Relaxed point defects in NH3 (P212121)

Each is one defect in a periodic cell, named by the atoms that it adds and removes. Nearby atoms may have rearranged, and its site needn't be the most stable one. Unless it was free, the lattice is the bulk crystal's, which may come from another functional.

N in place of one H atom (H95N33, charge -2), loosely relaxed in r2SCAN+rVV10:
128
Lattice="6.8108 -5.6333 -5.8176 6.8108 5.6333 -5.8176 6.8108 -5.6333 5.8176" pbc="T T T"
H 13.439 -0.727 -9.785
H 12.326 -2.549 -8.985
H 10.918 -0.017 -8.75
N 15.378 -2.881 -8.336
H 10.97 -3.035 -8.217
N 11.915 -2.684 -8.059
H 15.098 -2.067 -7.786
H 11.808 -1.759 -7.626
H 8.671 0.914 -7.124
H 12.021 -4.473 -6.859
H 15.427 -4.619 -6.807
N 8.722 -0.054 -6.775
H 9.716 -0.237 -6.615
H 12.028 0.963 -6.639
H 12.875 -0.385 -6.252
N 11.923 -0.024 -6.335
H 9.766 -2.983 -6.09
H 13.28 -2.765 -6.077
H 16.57 -2.471 -6.006
H 9.423 2.529 -5.961
H 8.261 -0.09 -5.867
H 18.28 -5.563 -5.554
H 8.238 -5.583 -5.482
H 14.825 -5.438 -5.532
H 11.534 -5.347 -5.549
N 6.834 -2.24 -5.403
H 11.548 0.011 -5.383
N 10.147 2.797 -5.29
H 7.491 3.388 -5.349
H 7.773 -2.599 -5.21
H 11.058 -2.45 -5.246
N 6.609 2.888 -5.244
N 10.117 -2.835 -5.14
N 13.578 -2.797 -5.101
H 14.621 -2.64 -5.095
N 16.573 -2.592 -4.989
H 16.794 -3.589 -4.896
H 13.488 -3.777 -4.818
H 6.826 1.992 -4.794
H 10.241 -3.764 -4.725
H 10.319 1.949 -4.745
N 5.907 -3.02 -4.564
H 6.839 -0.567 -4.18
H 10.387 -6.591 -4.067
H 13.52 -6.669 -3.947
H 16.924 -6.696 -3.919
H 6.565 -4.709 -3.93
H 13.598 -1.016 -3.902
H 9.984 -0.933 -3.866
N 17.155 -5.711 -3.773
N 7.14 -5.531 -3.669
N 10.302 -5.68 -3.599
N 13.623 -5.706 -3.601
H 9.29 -5.512 -3.554
H 16.282 -5.229 -3.564
H 5.996 -2.658 -3.593
N 13.665 -0.096 -3.451
N 10.226 -0.019 -3.474
N 6.808 0.234 -3.539
H 12.682 -5.374 -3.393
H 5.815 0.387 -3.358
H 8.967 3.103 -3.391
H 12.707 0.225 -3.309
H 9.349 0.479 -3.32
H 15.66 -2.766 -3.242
H 12.22 -2.731 -3.213
H 8.663 -2.909 -3.07
H 7.721 2.242 -2.769
H 14.124 -5.763 -2.711
H 7.21 -5.572 -2.652
H 7.212 -0.083 -2.655
H 10.622 -5.812 -2.636
H 3.901 -0.226 -2.64
H 14.241 -3.127 -2.497
H 10.622 -0.182 -2.544
H 10.953 -8.883 -2.379
H 14.405 -8.809 -2.38
H 10.904 -3.229 -2.368
N 11.897 -8.513 -2.254
N 11.849 -2.858 -2.268
N 15.225 -2.932 -2.315
N 15.375 -8.524 -2.235
H 4.669 -3.285 -2.239
N 8.396 -2.863 -2.086
H 7.358 -3.009 -2.035
H 15.339 -7.547 -1.909
H 11.75 -1.922 -1.861
H 11.759 -7.586 -1.841
H 15.24 -2.031 -1.832
H 8.512 -1.885 -1.804
N 5.441 -2.911 -1.675
H 5.202 -1.916 -1.614
H 1.794 0.853 -1.055
H 8.472 -4.775 -0.995
H 12.044 -4.78 -1.009
H 12.008 0.913 -1.028
N 11.782 -5.703 -0.658
N 11.882 -0.041 -0.674
N 5.072 0.209 -0.687
H 9.298 -6.129 -0.557
N 8.365 -5.727 -0.628
H 2.69 -0.425 -0.598
H 6 -0.21 -0.623
N 1.73 -0.08 -0.636
N 8.458 0.068 -0.629
H 13.435 -8.212 -0.528
H 12.828 -0.392 -0.519
H 12.637 -6.199 -0.389
H 13.093 -2.95 -0.372
H 9.395 -0.281 -0.418
H 9.739 -3.076 -0.205
H 4.17 -2.753 -0.092
H 6.324 -2.969 -0.02
H 11.272 -5.569 0.22
H 8.036 -5.639 0.335
H 11.104 -2.612 0.586
N 10.159 -2.974 0.723
H 7.78 -2.576 0.664
N 6.832 -2.88 0.886
H 11.75 -8.365 0.986
H 10.271 -3.918 1.112
H 6.938 -3.827 1.261
H 10.192 -6.685 1.814
N 10.272 -5.738 2.261
H 9.312 -5.449 2.452
H 8.97 -2.862 2.643
H 5.477 -2.737 2.627
H 7.253 -5.881 3.295

N in place of one H atom (H95N33, charge -1, atomic moments summing to 0.6 μB), loosely relaxed in r2SCAN+rVV10:
128
Lattice="6.8108 -5.6333 -5.8176 6.8108 5.6333 -5.8176 6.8108 -5.6333 5.8176" pbc="T T T"
H 13.147 -0.548 -9.747
H 10.835 -0.138 -8.682
H 14.347 -3.152 -8.232
H 10.97 -3.123 -8.194
N 11.937 -2.809 -8.101
N 15.294 -2.805 -8.078
H 11.88 -1.873 -7.684
H 15.185 -1.876 -7.661
H 8.637 0.937 -6.939
H 11.974 -4.632 -6.842
H 11.95 0.931 -6.815
N 8.614 -0.047 -6.655
H 9.585 -0.318 -6.495
N 11.958 -0.038 -6.469
H 12.943 -0.301 -6.398
H 9.965 -2.938 -6.122
H 13.351 -2.893 -6.105
H 16.76 -2.741 -6.037
H 9.468 2.625 -5.879
H 8.14 -0.104 -5.754
H 18.258 -5.529 -5.556
H 8.173 -5.559 -5.489
H 11.58 -5.453 -5.468
H 14.897 -5.455 -5.495
N 6.947 -2.613 -5.527
H 7.966 -2.609 -5.465
H 11.601 0.002 -5.513
H 11.331 -2.54 -5.318
N 10.358 -2.818 -5.186
H 14.644 -2.502 -5.184
N 13.662 -2.793 -5.137
N 6.62 2.797 -5.139
N 10.065 2.755 -5.062
H 7.436 3.411 -5.089
N 16.951 -2.833 -5.04
H 16.815 -3.823 -4.824
H 10.382 -3.748 -4.757
H 6.919 1.883 -4.782
H 13.686 -3.738 -4.741
H 10.193 1.82 -4.658
N 6.176 -2.698 -4.435
H 16.937 -6.701 -4.02
H 13.55 -6.56 -3.966
H 10.202 -0.963 -4.011
H 13.563 -0.884 -3.961
H 10.284 -6.598 -3.933
H 6.601 -4.546 -3.855
H 6.661 -0.948 -3.752
N 17.045 -5.741 -3.685
N 7.04 -5.481 -3.705
N 10.217 -0.042 -3.561
N 10.305 -5.656 -3.528
N 13.62 -5.626 -3.546
H 9.321 -5.376 -3.499
N 6.87 0.037 -3.493
H 9.233 0.217 -3.458
H 12.657 -5.327 -3.386
H 12.713 0.387 -3.377
H 5.955 0.483 -3.392
H 16.129 -5.449 -3.346
H 12.351 -2.71 -3.199
H 5.479 2.933 -3.24
H 8.893 2.971 -3.187
H 9.187 -2.653 -3.136
H 15.692 -2.745 -3.146
H 7.602 -2.894 -3
H 5.388 -2.791 -2.779
H 7.238 -5.586 -2.71
H 3.84 -0.094 -2.667
H 10.608 -5.775 -2.557
H 14.048 -5.748 -2.625
H 10.582 -0.178 -2.615
H 7.251 -0.017 -2.544
H 14.456 -8.856 -2.444
N 11.923 -8.567 -2.358
H 11.114 -3.36 -2.351
H 14.305 -3.131 -2.355
N 8.474 -2.833 -2.427
N 15.406 -8.503 -2.321
N 12.01 -2.884 -2.25
N 15.274 -2.842 -2.216
H 3.944 -3.125 -2.075
H 11.765 -7.684 -1.865
H 15.311 -7.551 -1.947
N 4.895 -2.811 -1.874
H 8.393 -1.955 -1.907
H 11.811 -1.964 -1.842
H 15.234 -1.904 -1.806
H 4.806 -1.835 -1.578
H 8.451 -4.651 -1.182
H 11.975 0.882 -1.074
H 1.787 0.898 -1.037
H 8.604 0.961 -1.02
H 12.18 -4.938 -0.921
N 8.441 -5.564 -0.704
N 11.869 -0.05 -0.661
H 13.392 -8.608 -0.6
H 9.416 -5.859 -0.633
N 11.825 -5.825 -0.563
H 6.045 -0.291 -0.566
N 1.724 -0.038 -0.628
N 8.457 0.029 -0.619
N 5.089 0.066 -0.614
H 2.692 -0.352 -0.539
H 9.39 -0.363 -0.486
H 12.822 -0.369 -0.482
H 12.635 -6.416 -0.344
H 9.791 -3.031 -0.339
H 13.207 -2.964 -0.311
H 6.299 -2.91 -0.225
H 11.389 -5.622 0.341
H 8.127 -5.399 0.254
H 4.161 -2.628 0.363
H 7.725 -2.434 0.426
H 11.145 -2.628 0.502
N 10.171 -2.921 0.602
N 6.793 -2.771 0.664
H 11.185 -8.353 0.922
H 10.215 -3.861 1.014
H 6.929 -3.698 1.076
H 10.137 -6.618 1.871
N 10.192 -5.661 2.242
N 6.85 -5.601 2.305
H 9.231 -5.372 2.43
H 8.974 -2.775 2.552
H 5.529 -2.694 2.555
H 7.224 -5.772 3.242
H 4.184 -3.303 3.253

O in place of one N atom (H96N31O, charge +1), loosely relaxed in r2SCAN+rVV10:
128
Lattice="6.8108 -5.6333 -5.8176 6.8108 5.6333 -5.8176 6.8108 -5.6333 5.8176" pbc="T T T"
O 13.508 -0.364 -9.412
H 12.539 -0.132 -9.375
H 13.863 -0.295 -8.501
H 10.791 -0.317 -8.299
H 14.456 -3.375 -8.102
H 10.76 -3.247 -7.981
N 15.34 -2.876 -8.006
N 11.731 -2.939 -7.875
H 15.094 -1.92 -7.734
H 11.674 -2.016 -7.433
H 8.658 0.843 -7.029
H 11.959 0.839 -6.805
H 15.53 -4.727 -6.668
N 8.544 -0.059 -6.556
H 9.494 -0.387 -6.366
N 11.795 -0.073 -6.367
H 9.903 2.486 -6.276
H 16.639 -2.761 -6.224
H 12.721 -0.476 -6.226
H 13.108 -3.014 -6.042
H 9.774 -2.915 -5.954
H 18.604 -5.493 -5.584
H 8.127 0.131 -5.644
H 8.211 -5.559 -5.496
H 11.446 -5.526 -5.396
H 14.886 -5.508 -5.37
H 14.521 -2.55 -5.357
H 11.423 0.112 -5.432
N 10.033 2.71 -5.286
N 6.764 -2.646 -5.176
H 7.759 -2.411 -5.168
H 8.212 2.969 -5.222
N 13.57 -2.855 -5.142
H 11.091 -2.424 -5.127
N 7.167 2.906 -5.112
H 17.257 -3.657 -5.017
N 10.138 -2.773 -5.01
H 10.256 1.829 -4.806
H 13.67 -3.782 -4.712
H 6.697 -3.568 -4.74
H 10.244 -3.709 -4.603
H 6.949 2.026 -4.585
H 6.891 3.751 -4.524
H 6.681 -0.555 -4.089
H 13.478 -6.544 -3.954
H 13.579 -0.951 -4.03
H 17.178 -6.64 -3.923
H 10.073 -0.872 -3.862
H 10.053 -6.496 -3.848
H 16.771 -5.092 -3.586
N 6.623 0.353 -3.614
N 17.522 -5.777 -3.488
N 13.64 -5.621 -3.541
N 10.227 0.062 -3.468
H 12.776 0.357 -3.47
H 5.617 0.514 -3.503
N 10.2 -5.57 -3.445
H 12.715 -5.27 -3.29
H 15.867 -2.711 -3.328
H 9.27 -5.21 -3.228
H 5.469 -2.559 -3.191
H 9.305 0.402 -3.192
H 8.838 -2.626 -3.112
H 8.938 2.817 -3.122
H 12.516 -2.673 -3.037
H 5.256 2.866 -3.003
H 14.136 -5.784 -2.661
H 6.982 0.184 -2.67
H 14.531 -3.243 -2.565
H 3.697 -0.083 -2.642
H 10.737 -0.076 -2.591
H 10.664 -5.714 -2.541
H 11.035 -8.849 -2.441
H 14.356 -8.834 -2.409
N 11.974 -8.46 -2.364
H 4.188 -3.186 -2.404
H 7.42 -2.983 -2.35
N 15.476 -2.896 -2.4
N 15.321 -8.519 -2.291
N 5.116 -2.787 -2.258
H 11.186 -3.082 -2.191
N 8.397 -2.726 -2.195
N 12.133 -2.709 -2.088
H 11.859 -7.515 -1.99
H 15.363 -1.979 -1.957
H 15.252 -7.588 -1.864
H 4.956 -1.89 -1.786
H 8.365 -1.79 -1.775
H 12.014 -1.73 -1.794
H 8.338 -4.612 -1.218
H 1.784 0.88 -1.054
H 12.1 1.023 -1.124
H 12.104 -4.659 -1.02
H 5.081 0.83 -0.973
N 8.23 -5.588 -0.908
H 9.183 -5.946 -0.822
N 11.875 -5.606 -0.703
H 13.119 -0.16 -0.679
N 12.124 0.075 -0.73
H 12.767 -6.079 -0.554
H 2.692 -0.381 -0.568
N 1.724 -0.057 -0.639
N 4.997 -0.086 -0.517
N 8.519 -0.019 -0.466
H 5.954 -0.416 -0.381
H 13.319 -8.423 -0.339
H 6.245 -2.934 -0.279
H 9.417 -0.468 -0.289
H 9.585 -2.966 -0.249
H 13.499 -2.709 -0.205
H 7.872 -5.536 0.052
H 11.438 -5.51 0.216
H 11.067 -2.464 0.157
H 11.181 -7.911 0.388
H 7.581 -2.35 0.445
N 10.257 -8.327 0.523
N 6.679 -2.787 0.636
N 10.18 -2.764 0.562
H 4.066 -2.35 0.575
H 6.891 -3.717 1.012
H 10.357 -3.663 1.021
H 10.134 -6.492 1.784
N 6.901 -5.64 2.166
N 10.218 -5.562 2.207
H 9.266 -5.195 2.25
H 5.528 -2.728 2.501
H 8.873 -2.736 2.582
H 7.335 -5.762 3.084

O in place of one N atom (H96N31O, charge -1), loosely relaxed in r2SCAN+rVV10:
128
Lattice="6.8108 -5.6333 -5.8176 6.8108 5.6333 -5.8176 6.8108 -5.6333 5.8176" pbc="T T T"
H 12.768 -0.199 -9.61
H 12.194 -0.638 -9.4
H 10.346 0.051 -8.604
H 14.343 -3.059 -8.312
N 15.298 -2.731 -8.165
H 10.876 -3.245 -8.071
N 11.849 -2.934 -8.042
H 15.205 -1.797 -7.751
H 11.811 -1.979 -7.667
H 12.044 0.81 -6.936
H 8.589 0.841 -6.846
N 11.982 -0.112 -6.493
H 12.947 -0.442 -6.429
N 8.537 -0.078 -6.392
H 9.504 -0.393 -6.292
H 13.249 -2.97 -6.103
H 16.656 -2.837 -6.135
H 9.736 -2.913 -5.999
H 9.684 2.649 -5.988
H 18.364 -5.46 -5.55
H 14.916 -5.363 -5.649
H 8.288 -5.587 -5.524
H 11.535 -5.586 -5.54
H 7.538 -2.174 -5.461
H 11.666 0.041 -5.533
H 11.209 -2.534 -5.404
H 8.188 0.079 -5.441
H 14.588 -2.497 -5.291
N 13.627 -2.819 -5.165
N 16.971 -2.786 -5.165
N 6.733 -2.721 -5.152
N 10.262 -2.794 -5.132
N 10.236 2.747 -5.134
N 6.539 2.869 -5.084
H 7.065 3.727 -4.916
H 16.947 -3.745 -4.791
H 10.401 1.803 -4.774
H 7.139 2.082 -4.837
H 10.333 -3.725 -4.711
H 13.689 -3.742 -4.722
H 7.101 -3.574 -4.669
H 16.704 -6.46 -4.086
H 13.57 -6.559 -3.995
H 10.267 -0.988 -3.96
H 13.585 -0.917 -3.959
H 10.417 -6.623 -3.902
O 7.789 -5.011 -3.924
H 6.727 -0.877 -3.909
N 16.672 -5.52 -3.681
H 9.445 -5.325 -3.683
N 10.447 -5.647 -3.592
N 13.532 -5.628 -3.567
H 12.534 -5.383 -3.565
N 6.996 0.047 -3.557
N 10.347 -0.044 -3.561
H 15.69 -5.328 -3.483
H 9.387 0.293 -3.466
H 6.138 0.593 -3.491
H 12.734 0.344 -3.379
H 8.891 3.042 -3.279
H 5.603 -2.802 -3.17
H 8.997 -2.759 -3.165
H 12.314 -2.703 -3.179
H 5.343 2.786 -3.199
H 15.67 -2.796 -3.118
H 7.571 -5.306 -3.033
H 3.926 -0.155 -2.674
H 13.795 -5.759 -2.589
H 10.654 -5.691 -2.592
H 10.709 -0.158 -2.612
H 7.335 -0.081 -2.599
H 10.934 -8.761 -2.487
H 14.383 -8.821 -2.363
H 4.237 -3.28 -2.407
N 11.896 -8.48 -2.293
N 15.331 -8.458 -2.263
H 7.723 -3.197 -2.305
H 11.025 -3.165 -2.291
H 14.309 -3.224 -2.321
N 5.169 -2.897 -2.247
N 15.273 -2.915 -2.185
N 8.646 -2.775 -2.205
N 11.985 -2.822 -2.219
H 5.022 -1.954 -1.877
H 8.518 -1.808 -1.901
H 11.825 -7.569 -1.829
H 15.238 -7.532 -1.833
H 15.202 -1.978 -1.772
H 11.908 -1.88 -1.82
H 8.61 1.054 -1.179
H 8.643 -4.776 -1.053
H 1.815 0.871 -1.089
H 5.198 0.851 -1.077
H 11.988 0.958 -1.105
H 12.07 -4.764 -0.964
N 8.51 0.123 -0.756
H 2.704 -0.426 -0.7
N 1.745 -0.075 -0.701
N 5.108 -0.083 -0.663
N 11.95 0.033 -0.663
N 8.528 -5.681 -0.589
H 9.461 -0.21 -0.591
N 11.921 -5.684 -0.54
H 6.061 -0.426 -0.542
H 12.928 -0.219 -0.498
H 12.847 -6.076 -0.366
H 9.472 -6.037 -0.437
H 6.435 -2.969 -0.31
H 9.815 -2.882 -0.317
H 13.173 -2.822 -0.273
H 13.092 -8.66 -0.198
H 8.147 -5.49 0.341
H 11.509 -5.514 0.381
H 4.337 -2.529 0.4
H 7.788 -2.509 0.491
H 11.146 -8.152 0.626
N 6.822 -2.815 0.625
H 11.102 -2.527 0.643
N 10.115 -2.797 0.659
H 10.126 -3.751 1.035
H 6.894 -3.74 1.062
H 10.108 -6.587 1.853
N 10.249 -5.655 2.256
N 6.875 -5.629 2.295
H 9.317 -5.313 2.492
H 5.506 -2.667 2.61
H 8.88 -2.675 2.609
H 7.267 -5.789 3.228

O in place of one N atom (H96N31O, atomic moments summing to 0.7 μB), loosely relaxed in r2SCAN+rVV10:
128
Lattice="6.8108 -5.6333 -5.8176 6.8108 5.6333 -5.8176 6.8108 -5.6333 5.8176" pbc="T T T"
H 12.974 0.045 -9.385
H 12.302 -0.185 -9.17
H 10.371 -0.015 -8.474
H 14.399 -3.13 -8.288
H 10.923 -3.194 -8.2
N 11.87 -2.83 -8.082
N 15.357 -2.813 -8.122
H 11.743 -1.897 -7.677
H 15.262 -1.874 -7.725
H 8.486 0.872 -6.869
H 11.967 0.88 -6.915
N 11.804 -0.033 -6.477
N 8.417 -0.049 -6.421
H 9.38 -0.383 -6.342
H 12.726 -0.446 -6.341
H 13.244 -2.913 -6.196
H 16.647 -2.974 -6.132
H 9.769 -2.907 -6.071
H 9.618 2.726 -5.926
H 11.533 -5.546 -5.66
H 8.33 -5.666 -5.603
H 14.866 -5.419 -5.565
H 18.385 -5.565 -5.51
H 8.09 0.113 -5.465
H 11.436 0.147 -5.541
H 11.176 -2.471 -5.358
H 7.633 -2.32 -5.385
H 14.586 -2.495 -5.345
N 16.966 -2.853 -5.169
N 10.217 -2.766 -5.161
N 13.606 -2.771 -5.249
N 6.828 -2.869 -5.085
N 6.6 2.906 -5.056
H 7.296 3.634 -4.912
H 13.638 -3.696 -4.812
H 7.022 2.023 -4.768
H 16.981 -3.788 -4.739
H 10.297 -3.691 -4.735
H 10.348 1.897 -4.711
H 7.217 -3.695 -4.626
H 13.531 -6.592 -4.05
H 16.748 -6.51 -3.985
H 10.181 -0.894 -3.979
H 13.542 -0.937 -4.037
H 10.655 -6.76 -3.898
H 6.725 -0.912 -3.899
H 12.611 -5.282 -3.699
H 9.204 -5.246 -3.702
N 13.564 -5.648 -3.644
N 16.743 -5.568 -3.577
O 8.222 -5.331 -3.636
N 6.889 0.043 -3.564
N 10.746 -5.801 -3.514
N 10.27 0.028 -3.538
H 12.677 0.325 -3.474
H 5.968 0.474 -3.486
H 15.763 -5.336 -3.416
H 9.313 0.358 -3.4
H 5.543 -2.843 -3.17
H 12.262 -2.676 -3.205
H 5.429 2.943 -3.211
H 8.966 2.951 -3.23
H 15.65 -2.815 -3.148
H 8.959 -2.559 -3.119
H 8.1 -5.518 -2.684
H 3.846 -0.139 -2.749
H 13.77 -5.761 -2.65
H 10.653 -0.138 -2.604
H 7.249 -0.047 -2.611
H 10.942 -5.911 -2.505
H 11.014 -8.893 -2.362
H 14.37 -8.857 -2.357
H 4.168 -3.243 -2.376
H 14.267 -3.198 -2.359
H 10.974 -3.183 -2.336
H 7.649 -3.075 -2.299
N 11.934 -2.846 -2.253
N 11.981 -8.599 -2.21
N 15.309 -8.477 -2.238
N 5.11 -2.872 -2.242
N 15.236 -2.906 -2.217
N 8.576 -2.665 -2.177
H 4.993 -1.9 -1.936
H 11.923 -7.686 -1.751
H 15.182 -7.541 -1.839
H 15.179 -1.958 -1.83
H 11.856 -1.924 -1.808
H 8.429 -1.722 -1.801
H 5.185 0.943 -1.164
H 1.786 0.896 -1.115
H 12.01 0.859 -1.066
H 8.581 0.999 -1.09
H 12.035 -4.7 -0.973
H 8.701 -4.537 -1.002
N 8.558 -5.53 -0.777
H 2.723 -0.402 -0.817
N 1.757 -0.073 -0.777
N 5.106 -0.007 -0.783
H 6.064 -0.344 -0.669
N 8.474 0.07 -0.669
H 9.487 -5.901 -0.563
N 11.921 -5.652 -0.607
N 11.948 -0.069 -0.633
H 12.87 -6.004 -0.468
H 12.915 -0.374 -0.513
H 9.423 -0.263 -0.489
H 6.419 -2.933 -0.297
H 9.833 -2.776 -0.29
H 13.24 -2.795 -0.24
H 13.195 -8.831 -0.126
H 8.034 -5.55 0.104
H 11.505 -5.556 0.326
H 4.355 -2.58 0.302
H 7.773 -2.495 0.517
H 11.129 -8.185 0.596
N 6.808 -2.809 0.643
N 3.437 -2.803 0.693
N 10.149 -2.766 0.684
H 11.135 -2.493 0.672
H 10.156 -3.742 1.001
H 6.881 -3.747 1.052
H 10.075 -6.621 1.787
N 10.208 -5.673 2.155
N 6.822 -5.639 2.199
H 9.268 -5.314 2.331
H 8.88 -2.71 2.64
H 5.557 -2.795 2.676
H 7.22 -5.778 3.131

O in place of one N atom (H96N31O, charge +1), loosely relaxed in HSE06:
128
Lattice="6.8108 -5.6333 -5.8176 6.8108 5.6333 -5.8176 6.8108 -5.6333 5.8176" pbc="T T T"
O 13.523 -0.351 -9.442
H 12.559 -0.128 -9.398
H 12.099 -2.763 -8.773
H 13.883 -0.273 -8.538
H 10.814 -0.316 -8.341
H 14.474 -3.356 -8.069
N 15.354 -2.86 -7.97
H 10.784 -3.232 -7.947
N 11.749 -2.924 -7.837
H 15.113 -1.905 -7.705
H 11.692 -2.003 -7.401
H 8.641 0.851 -7.062
H 11.944 0.853 -6.836
H 15.512 -4.716 -6.704
N 8.529 -0.05 -6.595
H 9.472 -0.375 -6.4
N 11.78 -0.058 -6.406
H 12.701 -0.459 -6.261
H 16.614 -2.765 -6.177
H 9.877 2.487 -6.238
H 13.083 -3.01 -5.996
H 9.747 -2.914 -5.911
H 8.097 0.131 -5.694
H 18.572 -5.494 -5.627
H 8.179 -5.556 -5.54
H 11.394 0.115 -5.479
H 11.418 -5.526 -5.445
H 14.857 -5.504 -5.423
H 14.502 -2.565 -5.322
N 10.016 2.7 -5.25
H 8.19 2.929 -5.216
N 13.556 -2.866 -5.105
N 6.75 -2.662 -5.138
H 7.74 -2.431 -5.135
H 11.072 -2.441 -5.094
N 7.149 2.9 -5.091
H 17.241 -3.671 -4.989
N 10.123 -2.787 -4.974
H 10.24 1.819 -4.78
H 13.653 -3.793 -4.684
H 6.681 -3.582 -4.71
H 10.228 -3.722 -4.576
H 6.935 2.01 -4.576
H 6.89 3.731 -4.52
H 13.593 -0.962 -4.056
H 6.701 -0.563 -4.117
H 17.185 -6.651 -3.95
H 13.495 -6.555 -3.981
H 10.066 -6.506 -3.875
H 10.088 -0.884 -3.891
N 13.654 -5.632 -3.575
H 16.781 -5.106 -3.62
N 6.638 0.344 -3.649
N 17.529 -5.785 -3.527
N 10.213 -5.582 -3.481
N 10.239 0.049 -3.503
H 12.795 0.342 -3.501
H 5.636 0.496 -3.532
H 12.734 -5.286 -3.321
H 9.29 -5.222 -3.262
H 15.899 -2.712 -3.285
H 9.323 0.386 -3.225
H 5.503 -2.558 -3.143
H 8.871 -2.626 -3.066
H 8.966 2.824 -3.075
H 12.546 -2.673 -2.983
H 14.162 -5.782 -2.705
H 3.722 -0.083 -2.685
H 7.009 0.188 -2.713
H 10.688 -5.711 -2.586
H 10.761 -0.077 -2.636
H 14.557 -3.232 -2.534
H 11.056 -8.835 -2.409
H 14.379 -8.818 -2.374
H 4.212 -3.171 -2.371
N 15.496 -2.885 -2.364
N 11.99 -8.448 -2.324
H 7.447 -2.968 -2.321
N 15.339 -8.506 -2.249
H 11.208 -3.068 -2.154
N 5.135 -2.775 -2.218
N 8.418 -2.713 -2.158
H 11.873 -7.505 -1.957
N 12.149 -2.698 -2.043
H 15.38 -1.97 -1.928
H 15.268 -7.577 -1.829
H 4.975 -1.878 -1.754
H 12.027 -1.721 -1.76
H 8.386 -1.778 -1.746
H 8.327 -4.601 -1.247
H 12.079 1.03 -1.154
H 1.762 0.889 -1.085
H 12.085 -4.653 -1.049
H 5.067 0.84 -1.006
H 9.167 -5.93 -0.852
N 8.219 -5.576 -0.947
N 12.105 0.085 -0.764
N 11.857 -5.598 -0.74
H 13.095 -0.147 -0.707
N 1.703 -0.046 -0.675
H 12.743 -6.068 -0.585
H 2.666 -0.368 -0.6
N 4.981 -0.074 -0.558
N 8.501 -0.006 -0.509
H 5.933 -0.402 -0.417
H 13.292 -8.423 -0.295
H 9.395 -0.453 -0.327
H 9.565 -2.964 -0.205
H 6.221 -2.934 -0.234
H 13.489 -2.741 -0.186
H 7.848 -5.535 0.004
H 11.406 -5.508 0.168
H 11.048 -2.478 0.193
H 11.163 -7.93 0.424
H 7.564 -2.365 0.478
N 10.244 -8.344 0.56
N 10.167 -2.776 0.599
H 4.046 -2.363 0.608
N 6.667 -2.8 0.673
H 6.877 -3.73 1.037
H 10.342 -3.675 1.05
H 10.147 -6.506 1.758
N 6.916 -5.652 2.132
N 10.232 -5.576 2.17
H 9.283 -5.212 2.217
H 5.558 -2.725 2.55
H 8.904 -2.733 2.632
H 7.36 -5.762 3.041
